Relaxed structures from a DFT study of Fe on Ga's site at the threading mixed (a+c) dislocation in GaN (P63mc)

They can include metastable forms and reference structures, such as a clean host or a free molecule. Learned potentials proposed many of the starting structures, and made any amorphous part.

The defect in the dipole's cell (FeGa335N336, charge -1, net moment 4 μB), relaxed in r2SCAN:
672
Lattice="19.2073 -19.3712 2.4399 18.9034 19.3712 -3.2153 0 0 10.3674" pbc="T T T"
N 16.963 11.994 -1.857
N 21.711 9.215 -1.772
N 23.34 11.995 -1.787
N 15.515 14.839 -1.756
N 20.174 11.985 -1.748
Ga 13.681 10.177 -1.561
N 18.741 14.771 -1.635
N 21.929 14.763 -1.625
Ga 28.042 7.448 -1.505
Ga 26.45 10.162 -1.369
N 20.635 17.536 -1.415
N 17.46 17.572 -1.415
Ga 16.893 10.123 -1.272
Ga 15.345 12.951 -1.302
Ga 24.913 7.424 -1.2
Ga 23.299 10.159 -1.175
Ga 24.939 12.915 -1.18
Ga 26.62 4.715 -1.128
Ga 18.547 7.353 -1.14
Ga 21.757 7.389 -1.084
Ga 20.114 10.135 -1.143
Ga 18.575 12.901 -1.115
Ga 21.775 12.907 -1.081
Ga 17.154 15.695 -0.968
Ga 20.335 4.614 -0.914
Ga 23.511 4.647 -0.94
Ga 20.363 15.672 -0.922
Ga 28.591 2.085 -0.8
Ga 25.461 1.909 -0.701
Ga 19.082 18.449 -0.696
Ga 35.346 0.986 -0.61
Ga 32.204 1.271 -0.612
Ga 19.142 1.824 -0.626
Ga 22.303 1.865 -0.637
Ga 30.328 -0.519 -0.503
Ga 27.373 -0.817 -0.356
N 32.567 4.787 -0.365
Ga 24.226 -0.893 -0.334
N 7.079 4.638 -0.28
Ga 12.851 0.539 -0.127
Ga 34.17 3.789 -0.107
N 10.354 4.573 -0.114
N 8.859 7.39 -0.069
Ga 26.231 -3.637 -0.003
Ga 9.883 0.841 0.032
Ga 6.734 0.911 0.043
N 31.417 -4.38 0.109
Ga 3.57 0.919 0.059
N 10.52 10.193 0.081
Ga 29.568 -3.598 0.184
N 12.12 7.32 0.215
Ga 16.794 -3.798 0.317
Ga 5.444 3.695 0.266
Ga 8.655 3.664 0.331
N 29.556 4.795 0.271
N 13.722 4.406 0.406
N 27.981 7.47 0.435
N 13.724 10.176 0.414
Ga 7.21 6.468 0.451
Ga 11.928 3.577 0.558
Ga 10.429 6.415 0.636
N 15.329 7.284 0.59
N 26.406 10.183 0.576
Ga 31.303 -6.264 0.682
N 12.204 -4.772 0.728
Ga 31.191 4.067 0.723
N 24.891 7.419 0.746
N 16.917 10.126 0.695
N 15.374 12.97 0.668
Ga 15.399 -6.587 0.835
N 26.595 4.69 0.814
N 18.565 7.333 0.824
N 20.115 10.136 0.814
N 23.279 10.168 0.775
N 18.574 12.918 0.845
N 24.896 12.946 0.769
N 10.643 -7.436 0.887
N 17.127 4.506 0.927
Ga 29.607 6.6 0.888
N 21.759 7.376 0.87
Ga 12.082 9.209 0.856
N 21.751 12.929 0.873
N 33.494 -1.649 1.036
N 20.361 4.583 1.047
N 23.522 4.623 1.012
Ga 13.673 6.293 1.016
N 17.13 15.726 0.994
N 20.327 15.705 1.034
Ga 13.844 -9.269 1.076
Ga 28.018 9.272 1.063
Ga 13.685 12.061 1.064
N 7.551 -7.387 1.239
Ga 13.847 -4.062 1.188
Ga 33.082 -3.56 1.205
N 28.643 2.005 1.151
Ga 15.272 9.181 1.188
Ga 12.276 -6.584 1.337
N 9.227 -4.666 1.27
N 35.358 1.031 1.35
N 32.229 1.35 1.328
N 19.167 1.781 1.334
N 22.331 1.834 1.321
N 25.493 1.874 1.257
Ga 26.502 6.531 1.315
Ga 24.878 9.249 1.344
N 19.041 18.493 1.259
N 30.303 -0.539 1.426
N 16.01 1.637 1.351
Ga 28.196 3.832 1.406
Ga 16.95 6.404 1.403
Ga 18.506 9.204 1.407
Ga 16.926 11.989 1.362
Ga 23.339 11.993 1.446
Ga 15.417 14.813 1.42
Ga 10.692 -9.24 1.502
N 6.163 -4.608 1.501
Ga 20.187 6.453 1.549
Ga 23.37 6.48 1.519
Ga 21.714 9.227 1.458
Ga 20.154 11.98 1.478
N 11.202 -1.986 1.565
N 24.242 -0.925 1.62
N 27.374 -0.856 1.593
Ga 15.601 3.512 1.584
Ga 18.698 14.747 1.581
Ga 21.902 14.747 1.603
N 8.06 -1.851 1.687
N 14.763 -1.367 1.704
N 17.903 -1.057 1.721
N 21.081 -0.965 1.656
Ga 18.809 3.654 1.742
Ga 25.137 3.731 1.678
Ga 9.164 -6.505 1.783
N 4.899 -1.832 1.767
Ga 35.138 -0.861 1.772
N 12.833 0.568 1.803
Ga 21.997 3.698 1.766
N 34.143 3.871 1.827
Ga 17.422 17.533 1.806
Ga 20.599 17.513 1.81
Ga 10.831 -3.824 1.852
N 23.028 -3.712 1.932
Ga 32.121 -0.589 1.894
N 19.872 -3.75 2.016
N 26.233 -3.677 1.956
N 3.595 0.942 2.014
N 6.758 0.938 1.998
N 9.897 0.88 1.984
Ga 23.97 0.948 2.037
Ga 27.154 1.026 1.975
Ga 30.346 1.44 2.017
N 23.07 -14.725 2.127
Ga 7.767 -3.709 2.138
N 29.505 -3.576 2.137
Ga 17.67 0.831 2.102
Ga 20.807 0.91 2.073
Ga 33.844 2.015 2.136
N 19.903 -14.717 2.198
N 24.826 -11.971 2.249
N 21.621 -6.488 2.183
N 24.814 -6.462 2.156
Ga 14.655 0.578 2.249
N 5.468 3.717 2.224
N 21.63 -11.979 2.271
N 23.268 -9.226 2.255
N 26.484 -9.203 2.307
N 28.055 -6.411 2.293
N 16.771 -3.882 2.254
Ga 4.632 -3.692 2.262
Ga 29.051 -1.687 2.321
N 8.685 3.697 2.294
N 16.785 -14.651 2.394
N 18.475 -11.966 2.437
N 20.093 -9.246 2.359
N 18.473 -6.537 2.372
Ga 19.557 -1.883 2.435
Ga 22.719 -1.841 2.373
Ga 25.884 -1.796 2.357
Ga 12.879 -1.399 2.406
Ga 9.706 -1.004 2.387
N 7.229 6.482 2.411
Ga 19.611 -18.45 2.538
Ga 16.393 -2.035 2.532
Ga 3.347 -0.925 2.499
Ga 6.521 -0.931 2.456
N 11.959 3.595 2.514
N 31.069 3.774 2.54
N 16.937 -9.254 2.623
Ga 24.668 -4.585 2.648
N 10.463 6.428 2.603
Ga 21.477 -15.684 2.731
N 31.342 -6.328 2.661
Ga 21.492 -4.622 2.682
Ga 11.563 1.7 2.714
Ga 2.043 1.845 2.742
Ga 5.212 1.849 2.716
Ga 8.385 1.817 2.727
Ga 18.34 -15.672 2.848
N 15.335 -11.933 2.76
Ga 23.239 -7.371 2.835
N 15.34 -6.559 2.774
Ga 27.92 -4.504 2.753
N 29.544 6.543 2.826
N 12.116 9.196 2.83
Ga 20.064 -12.918 2.946
Ga 23.223 -12.908 2.853
Ga 21.698 -10.153 2.937
Ga 24.875 -10.126 2.904
Ga 20.09 -7.409 2.949
Ga 26.445 -7.328 2.882
Ga 18.389 -4.683 2.856
Ga 7.098 4.612 2.942
Ga 32.674 4.69 2.881
Ga 28.085 -10.115 3.025
N 13.786 -9.239 3.016
N 13.727 -3.78 3.006
N 13.736 6.299 2.994
N 27.969 9.244 3.004
N 13.713 12.076 3.037
Ga 18.553 -10.161 3.121
Ga 29.684 -7.28 3.112
Ga 10.36 4.534 3.099
Ga 8.847 7.377 3.148
Ga 16.939 -12.883 3.186
N 12.203 -11.893 3.206
Ga 16.969 -7.439 3.237
N 33.098 -3.541 3.199
N 15.306 9.177 3.16
N 12.214 -6.527 3.277
Ga 15.319 -4.721 3.331
Ga 31.317 -4.446 3.298
N 28.097 3.745 3.344
N 26.446 6.489 3.259
N 24.851 9.233 3.29
Ga 10.48 10.192 3.296
N 16.953 12.003 3.329
N 10.636 -9.206 3.444
N 16.977 6.382 3.37
Ga 12.08 7.306 3.425
N 18.523 9.199 3.369
N 21.71 9.216 3.412
N 20.171 11.987 3.436
N 23.338 11.996 3.397
N 15.487 14.862 3.411
Ga 15.414 -10.142 3.453
N 15.54 3.521 3.523
Ga 29.7 4.744 3.516
N 20.178 6.429 3.506
N 23.336 6.449 3.47
N 18.74 14.77 3.543
Ga 13.83 -12.803 3.604
N 25.068 3.681 3.624
Ga 13.762 4.425 3.643
Ga 13.673 10.182 3.627
N 21.928 14.763 3.558
Ga 13.84 -7.445 3.674
N 9.105 -6.463 3.726
N 35.095 -0.824 3.724
N 18.766 3.622 3.701
N 21.945 3.656 3.72
Ga 28.042 7.448 3.678
N 10.736 -3.74 3.787
N 32.084 -0.575 3.831
Ga 15.294 7.3 3.801
Ga 26.45 10.162 3.815
N 20.634 17.537 3.767
N 17.459 17.578 3.767
Ga 12.265 -10.108 3.874
N 27.079 0.976 3.934
Ga 16.889 10.128 3.912
Ga 15.329 12.962 3.879
Ga 12.351 -4.728 3.974
N 20.749 0.861 4.027
N 23.901 0.897 3.992
N 30.284 1.347 3.956
Ga 18.545 7.355 4.044
Ga 24.912 7.424 3.984
Ga 20.113 10.136 4.04
Ga 23.298 10.159 4.008
Ga 24.938 12.915 4.004
Ga 10.708 -7.417 4.131
N 7.702 -3.66 4.084
N 17.62 0.789 4.052
N 33.838 2.092 4.085
Ga 17.083 4.56 4.139
Ga 26.62 4.715 4.056
Ga 21.756 7.39 4.1
Ga 18.572 12.902 4.07
Ga 21.774 12.908 4.103
N 4.582 -3.653 4.213
Ga 33.44 -1.775 4.239
N 14.617 0.549 4.182
Ga 23.51 4.647 4.244
Ga 17.173 15.703 4.216
N 22.658 -1.892 4.327
N 25.82 -1.849 4.311
N 28.959 -1.759 4.276
N 12.825 -1.327 4.342
N 9.647 -0.953 4.347
Ga 20.334 4.615 4.27
Ga 20.366 15.673 4.261
N 19.501 -1.938 4.39
N 6.464 -0.885 4.412
Ga 28.59 2.083 4.383
N 19.632 -18.42 4.494
Ga 7.576 -7.387 4.48
Ga 9.255 -4.692 4.513
N 16.388 -2.113 4.483
N 3.298 -0.883 4.453
Ga 22.301 1.866 4.547
Ga 25.457 1.911 4.482
Ga 19.086 18.453 4.489
N 21.432 -4.665 4.634
N 24.617 -4.624 4.607
Ga 35.327 0.966 4.566
Ga 32.198 1.254 4.571
Ga 15.987 1.715 4.573
Ga 19.14 1.825 4.558
N 21.494 -15.662 4.684
Ga 6.153 -4.623 4.736
N 27.854 -4.561 4.715
Ga 30.31 -0.53 4.684
N 11.5 1.782 4.672
N 1.996 1.887 4.696
N 5.168 1.889 4.671
N 8.345 1.864 4.683
N 18.344 -15.641 4.797
N 23.23 -12.894 4.808
N 23.21 -7.39 4.79
N 26.432 -7.353 4.844
N 18.309 -4.741 4.801
Ga 11.15 -2.072 4.798
Ga 24.216 -0.891 4.849
Ga 27.353 -0.814 4.823
N 32.568 4.786 4.818
N 20.055 -12.902 4.896
N 21.68 -10.153 4.888
N 24.875 -10.128 4.862
N 20.041 -7.43 4.896
Ga 8.027 -1.884 4.913
Ga 14.735 -1.283 4.941
Ga 17.883 -0.995 4.943
Ga 21.057 -0.926 4.883
N 7.078 4.638 4.904
N 28.1 -10.125 4.99
Ga 4.867 -1.854 4.995
N 16.911 -12.86 5.127
N 18.516 -10.161 5.066
N 29.689 -7.319 5.082
Ga 12.85 0.539 5.057
Ga 34.167 3.781 5.075
N 10.354 4.574 5.07
N 8.858 7.39 5.115
N 16.899 -7.469 5.18
N 31.138 -4.456 5.188
Ga 19.858 -3.71 5.249
Ga 23.001 -3.679 5.161
Ga 26.19 -3.639 5.182
Ga 9.882 0.841 5.216
Ga 3.566 0.918 5.242
Ga 6.732 0.911 5.227
Ga 18.091 -17.507 5.257
N 15.2 -4.812 5.268
N 10.516 10.195 5.268
Ga 19.953 -14.757 5.433
Ga 23.104 -14.753 5.356
N 15.358 -10.157 5.394
Ga 21.621 -6.462 5.415
Ga 24.796 -6.434 5.382
Ga 29.424 -3.568 5.36
Ga 5.443 3.694 5.45
N 12.12 7.322 5.399
N 13.766 -12.836 5.544
Ga 21.66 -11.992 5.505
Ga 24.837 -11.979 5.475
Ga 23.275 -9.216 5.485
Ga 26.472 -9.194 5.529
Ga 28.015 -6.382 5.509
Ga 16.791 -3.798 5.501
Ga 8.654 3.665 5.515
N 29.556 4.797 5.454
Ga 16.858 -14.708 5.635
Ga 20.12 -9.239 5.596
N 13.765 -7.478 5.614
Ga 18.495 -6.509 5.613
N 13.721 4.407 5.59
Ga 7.21 6.468 5.635
N 27.981 7.47 5.618
N 13.726 10.183 5.599
Ga 18.527 -11.987 5.676
Ga 11.928 3.578 5.741
N 12.203 -10.135 5.814
Ga 10.429 6.416 5.819
N 15.329 7.286 5.774
N 26.407 10.183 5.759
N 15.381 12.988 5.847
Ga 16.986 -9.266 5.864
Ga 31.243 -6.279 5.879
N 12.203 -4.772 5.912
Ga 31.191 4.07 5.905
N 24.891 7.419 5.93
N 16.918 10.128 5.878
Ga 15.403 -11.97 6.001
Ga 15.398 -6.587 6.019
N 26.593 4.692 5.997
N 18.565 7.334 6.007
Ga 12.083 9.215 6.038
N 20.116 10.136 5.998
N 23.279 10.167 5.958
N 18.578 12.919 6.03
N 24.897 12.946 5.952
N 10.643 -7.436 6.071
N 17.127 4.506 6.11
Ga 29.608 6.601 6.071
N 21.759 7.376 6.054
N 21.754 12.928 6.057
N 33.49 -1.645 6.209
N 20.361 4.583 6.23
N 23.521 4.624 6.195
Ga 13.673 6.295 6.199
Ga 28.018 9.272 6.247
Ga 13.679 12.085 6.237
N 17.179 15.735 6.174
N 20.344 15.706 6.217
Ga 13.844 -9.27 6.26
N 28.642 2.011 6.333
Ga 12.272 -11.933 6.449
N 7.551 -7.387 6.423
Ga 13.846 -4.062 6.372
N 25.489 1.878 6.44
Ga 15.271 9.185 6.37
N 19.058 18.499 6.443
Ga 12.276 -6.584 6.521
N 9.226 -4.666 6.454
N 35.357 1.041 6.525
N 32.23 1.354 6.509
N 16.01 1.637 6.535
N 19.167 1.781 6.517
N 22.33 1.835 6.504
Ga 26.502 6.532 6.498
Ga 24.878 9.249 6.527
Ga 16.926 11.991 6.542
N 30.296 -0.525 6.61
Ga 28.195 3.837 6.589
Ga 16.949 6.405 6.587
Ga 18.506 9.205 6.591
Ga 21.715 9.227 6.642
Ga 23.34 11.992 6.63
Ga 10.692 -9.24 6.686
N 6.162 -4.608 6.684
Ga 33.244 -3.497 6.656
N 11.202 -1.986 6.748
Ga 20.187 6.453 6.732
Ga 23.37 6.48 6.703
Ga 20.156 11.978 6.661
Ga 15.49 14.815 6.653
N 21.079 -0.965 6.84
N 24.237 -0.923 6.804
N 27.361 -0.842 6.772
Ga 15.602 3.513 6.768
Ga 18.724 14.748 6.771
Ga 21.912 14.746 6.788
N 8.059 -1.851 6.871
N 14.763 -1.367 6.888
N 17.902 -1.058 6.905
Ga 18.809 3.654 6.926
Ga 21.996 3.699 6.95
Ga 25.136 3.734 6.862
Ga 9.164 -6.505 6.966
Ga 10.831 -3.824 7.035
N 4.898 -1.832 6.95
Ga 35.148 -0.841 6.954
N 12.833 0.568 6.987
N 34.143 3.873 7.009
Ga 17.442 17.541 6.992
Ga 20.61 17.514 6.995
N 23.023 -3.712 7.117
N 26.22 -3.672 7.144
Ga 32.114 -0.579 7.079
N 18.043 -17.458 7.21
N 19.87 -3.75 7.2
N 3.595 0.943 7.198
N 6.758 0.939 7.181
N 9.897 0.881 7.168
Ga 23.969 0.95 7.221
Ga 27.15 1.035 7.159
Ga 30.347 1.453 7.202
N 23.069 -14.726 7.311
N 24.811 -6.461 7.34
Ga 7.767 -3.709 7.321
N 29.451 -3.528 7.293
Ga 17.67 0.831 7.286
Ga 20.806 0.91 7.257
Ga 33.845 2.018 7.322
N 19.899 -14.721 7.382
N 24.826 -11.971 7.433
N 23.267 -9.227 7.439
N 21.62 -6.488 7.367
N 16.77 -3.883 7.438
Ga 4.632 -3.692 7.445
Ga 14.655 0.578 7.432
N 5.469 3.718 7.408
N 21.629 -11.981 7.455
N 20.092 -9.247 7.543
N 26.484 -9.201 7.492
N 28.052 -6.399 7.476
Ga 25.881 -1.792 7.542
Ga 29.034 -1.662 7.507
N 8.685 3.698 7.478
N 16.782 -14.655 7.578
N 18.474 -11.968 7.621
N 18.473 -6.538 7.556
Ga 19.556 -1.884 7.619
Ga 22.717 -1.841 7.557
Ga 12.879 -1.399 7.59
Ga 9.706 -1.004 7.571
Ga 6.521 -0.931 7.639
N 7.231 6.486 7.595
Ga 19.603 -18.454 7.721
Ga 16.392 -2.035 7.716
Ga 3.348 -0.924 7.682
N 11.959 3.595 7.698
N 31.069 3.775 7.721
N 16.937 -9.255 7.807
Ga 24.665 -4.584 7.835
N 10.464 6.43 7.786
Ga 21.474 -15.686 7.914
N 15.335 -11.934 7.944
N 31.331 -6.319 7.854
Ga 21.49 -4.623 7.866
Ga 27.925 -4.49 7.944
Ga 11.563 1.701 7.898
Ga 2.044 1.847 7.926
Ga 5.212 1.85 7.9
Ga 8.385 1.818 7.91
Ga 18.335 -15.679 8.03
Ga 23.223 -12.908 8.037
Ga 23.239 -7.371 8.019
N 15.34 -6.56 7.958
Ga 18.388 -4.683 8.04
N 29.544 6.543 8.01
N 12.121 9.197 8.012
Ga 20.062 -12.92 8.13
Ga 21.697 -10.154 8.12
Ga 24.876 -10.124 8.088
Ga 20.089 -7.41 8.132
Ga 26.447 -7.324 8.064
Ga 7.099 4.614 8.125
Ga 32.674 4.69 8.065
Ga 28.085 -10.113 8.21
N 13.787 -9.239 8.2
N 13.727 -3.781 8.19
N 13.736 6.298 8.178
N 27.969 9.244 8.188
N 13.738 12.061 8.215
Ga 18.553 -10.163 8.305
Ga 29.69 -7.267 8.297
Fe 31.282 -4.336 8.32
Ga 10.36 4.535 8.283
Ga 8.851 7.383 8.331
N 15.311 9.171 8.343
Ga 16.938 -12.886 8.369
N 12.204 -11.894 8.39
Ga 16.969 -7.44 8.421
N 26.446 6.489 8.442
N 12.214 -6.528 8.46
Ga 15.318 -4.721 8.514
N 28.097 3.746 8.527
N 24.851 9.233 8.474
Ga 10.494 10.203 8.478
Ga 15.414 -10.143 8.637
N 10.636 -9.207 8.627
N 33.244 -3.435 8.555
N 16.979 6.38 8.553
Ga 12.081 7.306 8.608
N 18.526 9.195 8.553
N 15.54 3.52 8.707
Ga 29.701 4.744 8.7
N 20.18 6.427 8.69
N 23.337 6.448 8.654
Ga 13.831 -12.804 8.788
N 25.069 3.681 8.809
Ga 13.762 4.424 8.827
Ga 13.84 -7.445 8.857
N 9.105 -6.464 8.91
N 35.141 -0.78 8.904
N 18.767 3.621 8.885
N 21.946 3.655 8.904
N 10.737 -3.74 8.971
N 32.106 -0.55 9.012
Ga 15.296 7.298 8.984
Ga 12.265 -10.108 9.058
N 27.085 0.976 9.119
N 30.29 1.36 9.142
Ga 12.351 -4.728 9.157
N 17.621 0.789 9.236
N 20.752 0.861 9.211
N 23.905 0.896 9.177
Ga 10.708 -7.418 9.315
N 7.704 -3.66 9.267
N 33.847 2.103 9.272
Ga 17.084 4.558 9.323
N 4.588 -3.653 9.396
N 14.618 0.549 9.366
N 22.666 -1.892 9.512
N 25.837 -1.848 9.498
N 28.985 -1.75 9.463
Ga 33.502 -1.7 9.451
N 12.826 -1.327 9.526
N 9.649 -0.953 9.531
N 19.505 -1.938 9.574
N 3.305 -0.881 9.636
N 6.467 -0.885 9.595
N 19.631 -18.418 9.677
Ga 7.577 -7.387 9.663
Ga 9.256 -4.692 9.697
N 16.39 -2.113 9.667
N 21.442 -4.663 9.818
N 24.644 -4.619 9.794
Ga 15.988 1.715 9.757
N 21.494 -15.66 9.868
Ga 6.157 -4.624 9.92
N 27.935 -4.548 9.918
N 11.501 1.782 9.856
N 2.002 1.89 9.88
N 5.171 1.89 9.855
N 8.347 1.864 9.867
N 18.344 -15.638 9.979
N 23.232 -12.892 9.991
N 24.879 -10.124 10.046
N 23.217 -7.387 9.974
N 26.447 -7.344 10.028
N 18.313 -4.74 9.985
Ga 11.151 -2.073 9.982
N 20.056 -12.901 10.079
N 21.682 -10.151 10.071
N 20.044 -7.429 10.08
Ga 8.029 -1.884 10.097
Ga 14.736 -1.283 10.125
Ga 17.885 -0.995 10.126
Ga 21.062 -0.927 10.067
N 18.518 -10.16 10.25
N 28.108 -10.115 10.176
Ga 4.871 -1.854 10.179
N 16.911 -12.858 10.31
N 29.724 -7.29 10.272
Ga 23.015 -3.679 10.344
Ga 18.092 -17.503 10.439
N 16.901 -7.469 10.363
Ga 19.864 -3.71 10.433
Ga 23.105 -14.752 10.54
N 15.202 -4.811 10.452
Ga 19.953 -14.755 10.616
N 15.359 -10.157 10.578
Ga 21.626 -6.461 10.599
Ga 24.806 -6.431 10.566
N 13.766 -12.836 10.727
Ga 21.661 -11.99 10.688
Ga 24.839 -11.977 10.659
Ga 23.277 -9.214 10.669
Ga 26.477 -9.189 10.713
Ga 28.035 -6.38 10.696
Ga 16.858 -14.706 10.818
Ga 20.121 -9.238 10.78
N 13.766 -7.478 10.798
Ga 18.497 -6.509 10.796
Ga 18.527 -11.986 10.86
N 12.203 -10.134 10.998
Ga 16.986 -9.265 11.048
Ga 15.403 -11.97 11.185
Ga 12.272 -11.933 11.633
N 18.055 -17.445 12.394
